Relaxed surfaces of IrY2O6 (P212121)

Miller indices refer to the conventional cell with roughly a = 5.2 Å, b = 8.9 Å, c = 9.9 Å. A slab's termination, or an adsorbate's site, needn't be the most stable one. Unless it was free, the lattice is the bulk crystal's, which may come from another functional.

A (010) slab (16 Ir, 96 O and 32 Y atoms), relaxed in r2SCAN:
144
Lattice="10.5014 0 0 -5.2462 10.4558 0 0 0 31.8497" pbc="T T F"
O -0.364 8.393 7.828
O 4.887 8.393 7.828
O 0.871 4.411 8.054
O 6.122 4.411 8.054
Y -0.121 1.98 8.239
Y 5.129 1.98 8.239
O 3.017 2.749 8.314
O 8.268 2.749 8.314
O 1.256 0.233 8.448
O 6.507 0.233 8.448
Y 0.042 6.39 8.842
Y 5.293 6.39 8.842
O -1.945 5.541 9.25
O 3.306 5.541 9.25
O 4.153 0.32 9.278
O 9.404 0.32 9.278
Ir 0.222 9.315 9.325
Ir 5.473 9.315 9.325
Ir 2.171 4.039 9.435
Ir 7.422 4.039 9.435
O -3.713 7.89 9.475
O 1.538 7.89 9.475
O 0.818 2.663 10.016
O 6.069 2.663 10.016
Y 2.432 1.061 10.431
Y 7.682 1.061 10.431
O -0.906 8.109 10.42
O 4.344 8.109 10.42
O 1.1 5.253 10.59
O 6.35 5.253 10.589
O 3.262 3.337 10.826
O 8.513 3.337 10.826
O -4.264 10 10.982
O 0.987 10.001 10.982
Y -2.594 6.935 11.195
Y 2.657 6.935 11.195
Y -0.033 3.657 11.997
Y 5.218 3.657 11.997
O 3.621 0.474 12.228
O 8.872 0.475 12.228
O 1.487 1.937 12.525
O 6.737 1.937 12.525
O 0.961 7.505 12.517
O 6.212 7.505 12.517
O -1.271 5.611 12.61
O 3.98 5.611 12.61
Y -0.011 9.608 12.874
Y 5.24 9.608 12.874
O 1.037 4.925 13.54
O 6.288 4.925 13.54
O -1.28 2.771 13.671
O 3.971 2.77 13.671
Ir 2.755 1.259 13.76
Ir 8.006 1.259 13.76
Ir -0.012 6.53 13.817
Ir 5.239 6.53 13.817
O -1.251 8.025 13.843
O 4 8.025 13.843
O -3.547 10.133 14.102
O 1.704 10.133 14.102
Y 2.779 4.322 14.742
Y 8.03 4.322 14.742
O 4.07 0.333 14.901
O 9.321 0.334 14.901
O 1.849 2.202 15.13
O 7.099 2.202 15.13
O 1.226 7.177 15.148
O 6.477 7.177 15.148
O -0.971 5.789 15.311
O 4.28 5.789 15.311
Y -2.527 8.849 15.629
Y 2.724 8.85 15.628
Y 0.098 1.636 16.361
Y 5.348 1.636 16.361
O 1.624 4.687 16.605
O 6.875 4.687 16.605
O -1.475 3.245 16.728
O 3.776 3.245 16.728
O -0.657 8.373 16.733
O 4.594 8.373 16.733
Y 0.211 6.242 17.138
Y 5.462 6.242 17.138
O -3.734 10.274 17.054
O 1.517 10.274 17.054
O 4.386 0.346 17.932
O 9.637 0.346 17.932
Ir 2.624 3.98 18.078
Ir 7.875 3.98 18.078
O -3.704 7.771 18.095
O 1.547 7.771 18.096
O 1.307 2.53 18.199
O 6.558 2.53 18.199
Ir 0.25 9.243 18.153
Ir 5.501 9.242 18.153
O -1.534 5.556 18.288
O 3.716 5.556 18.287
Y 2.625 0.947 19.094
Y 7.876 0.947 19.094
O 1.426 4.951 19.3
O 6.677 4.951 19.3
O 3.628 3.024 19.368
O 8.878 3.024 19.368
O -0.938 8.411 19.358
O 4.313 8.411 19.358
O -4.102 9.927 19.706
O 1.149 9.927 19.706
Y -2.545 6.833 19.873
Y 2.705 6.833 19.873
Y 0.16 3.489 20.593
Y 5.411 3.489 20.593
O 3.737 0.383 20.879
O 8.987 0.383 20.879
O 0.795 7.13 21.075
O 6.046 7.13 21.075
O -1.372 5.212 21.249
O 3.879 5.212 21.25
O 1.812 2.197 21.325
O 7.063 2.197 21.324
Y -0.053 9.365 21.484
Y 5.197 9.365 21.484
O -1.658 7.768 21.891
O 3.593 7.768 21.891
O -0.992 2.544 22.313
O 4.259 2.545 22.313
Ir -0.299 6.383 22.434
Ir 4.951 6.382 22.434
Ir 2.959 1.106 22.51
Ir 8.209 1.106 22.509
O 0.827 4.865 22.574
O 6.077 4.865 22.573
O -3.585 10.089 22.631
O 1.666 10.089 22.631
Y 2.825 4.066 22.996
Y 8.076 4.066 22.996
O -1.234 10.222 23.433
O 4.017 10.222 23.433
O 0.55 7.646 23.591
O 5.801 7.646 23.591
Y -2.602 8.454 23.662
Y 2.648 8.454 23.662
O -1.588 5.982 23.82
O 3.663 5.982 23.82
O 2.351 2.077 23.969
O 7.602 2.077 23.969
